Relaxed structures: GaAs/AlAs0.125P0.4375Sb0.4375 on GaAs(001)

Each layer is strained to the substrate's lattice, and an alloy is one quasirandom cell.

Bulk AlAs0.125P0.4375Sb0.4375, strained in its (001) plane (16 Al, 2 As, 7 P and 7 Sb atoms), relaxed in r2SCAN+rVV10:
32
Lattice="7.9917 0 0 0 7.9917 0 0 0 11.8187" pbc="T T T"
Al 3.874 3.825 0.709
Al 0.137 3.889 0.778
Al 3.988 0.144 0.906
Al 0.001 0.093 0.973
P 2.025 0.059 2.27
P 5.959 0.083 2.27
As 2.037 3.933 2.289
Sb 5.972 3.96 2.262
Al 2.121 6.047 3.565
Al 2.013 1.94 3.723
Al 5.838 6.174 3.671
Al 5.987 1.859 3.829
P 0.042 1.914 5.082
P 3.96 1.949 5.099
Sb 0.021 6.036 5.122
P 3.94 6.063 5.096
Al 3.979 3.991 6.346
Al 3.861 0.031 6.517
Al 0 3.8 6.48
Al 0.159 0.161 6.66
P 2.05 0.11 8.062
Sb 5.968 0.071 8.077
Sb 2.03 3.944 8.083
Sb 5.947 3.896 8.07
Al 2.002 6.187 9.417
Al 6.004 5.982 9.587
Al 2.062 1.856 9.69
Al 5.926 1.972 9.857
Sb 3.946 6.039 11.146
As 0.045 1.927 11.154
P 3.943 1.918 11.159
Sb 0.063 6.049 11.15

A superlattice of the two layers (24 Al, 27 As, 24 Ga, 12 P and 9 Sb atoms), relaxed in r2SCAN:
96
Lattice="7.9917 0 0 0 7.9917 0 0 0 34.6751" pbc="T T T"
Ga 3.995 3.996 0.55
Ga 3.974 0.002 0.603
Ga 7.989 3.872 0.649
Ga 0.016 0.108 0.712
As 2.02 3.978 2.035
As 5.968 3.976 2.034
As 2.023 0.02 2.092
As 5.965 0.017 2.059
Ga 2.032 2.011 3.505
Ga 5.955 2.001 3.493
Ga 1.999 5.984 3.466
Ga 5.992 5.989 3.457
As 7.987 2.005 4.885
As 3.997 5.988 4.897
As 7.989 5.988 4.887
As 3.996 2.004 4.95
Ga 7.991 0.001 6.312
Ga 3.997 4.007 6.347
Ga 7.989 3.995 6.321
Ga 3.995 7.981 6.339
As 1.991 3.999 7.756
As 5.999 3.999 7.755
As 1.991 7.989 7.754
As 5.999 7.989 7.754
Ga 1.996 1.999 9.18
Ga 5.995 2.001 9.177
Ga 1.994 5.993 9.183
Ga 5.997 5.991 9.181
As 3.998 2.004 10.605
As 7.989 2.003 10.606
As 3.998 5.988 10.604
As 7.989 5.988 10.604
Ga 4.004 0 12.019
Ga 0.001 3.999 12.039
Ga 3.994 3.997 12.045
Ga 7.983 7.988 12.015
As 1.993 7.988 13.414
As 1.992 4 13.475
As 5.998 4 13.474
As 5.998 7.987 13.452
Ga 1.981 1.965 14.856
Ga 6.005 1.988 14.882
Ga 1.998 6.029 14.875
Ga 5.995 6.003 14.902
As 0.011 1.964 16.327
As 3.98 1.96 16.267
As 0.015 6.032 16.327
As 3.983 6.029 16.32
Al 3.918 3.967 17.636
Al 0.091 4.002 17.685
Al 3.991 0.029 17.78
Al 0 7.99 17.827
P 2.021 0.017 19.145
P 5.965 0.03 19.156
As 2.028 3.973 19.164
Sb 5.977 3.986 19.223
Al 2.114 6.045 20.498
Al 2.012 1.938 20.578
Al 5.843 6.181 20.634
Al 5.987 1.831 20.709
P 0.048 1.906 21.973
P 3.954 1.941 21.988
P 3.932 6.064 22.035
Sb 0.028 6.037 22.074
Al 3.977 3.978 23.268
Al 3.858 0.039 23.443
Al 0.002 3.782 23.401
Al 0.162 0.173 23.587
P 2.05 0.116 24.996
Sb 5.969 0.073 25.012
Sb 2.029 3.94 25.014
Sb 5.948 3.888 25
Al 2.003 6.19 26.353
Al 6.006 5.978 26.527
Al 2.062 1.855 26.632
Al 5.927 1.972 26.802
As 0.05 1.924 28.105
P 3.94 1.914 28.105
Sb 3.944 6.044 28.095
Sb 0.068 6.054 28.1
Al 3.859 3.82 29.474
Al 0.155 3.889 29.547
Al 3.988 0.151 29.692
Al 0.005 0.096 29.76
Sb 5.971 3.949 30.997
P 2.03 0.072 31.079
P 5.96 0.097 31.067
As 2.041 3.924 31.087
Al 2.145 6.046 32.36
Al 5.828 6.145 32.414
Al 2.007 1.944 32.566
Al 5.992 1.897 32.622
P 0.015 1.96 33.928
P 3.985 1.971 33.922
Sb 0.004 6.015 33.855
P 3.974 6.03 33.878
